Relaxed structures from a DFT study of the gas-phase ligand exchange CuCl + AlI3 → CuI + AlClI2

They can include metastable forms and fragments. Learned potentials proposed many of the starting structures.

A free molecule (1 Cu and 1 I atoms, singlet), relaxed in ωB97X-D3(BJ):
2
pbc="F F F"
Cu 0.533 -0.961 0.438
I -0.533 0.961 -0.438

The products' complex (1 Al, 1 Cl, 1 Cu and 3 I atoms, singlet), relaxed in ωB97X-D3(BJ):
6
pbc="F F F"
Cu 1.06 0.415 1.756
Cl 0.618 0.446 -2.341
Al -0.247 -0.091 -0.511
I -2.443 -1.174 -0.452
I -0.453 2.133 0.897
I 1.466 -1.729 0.651
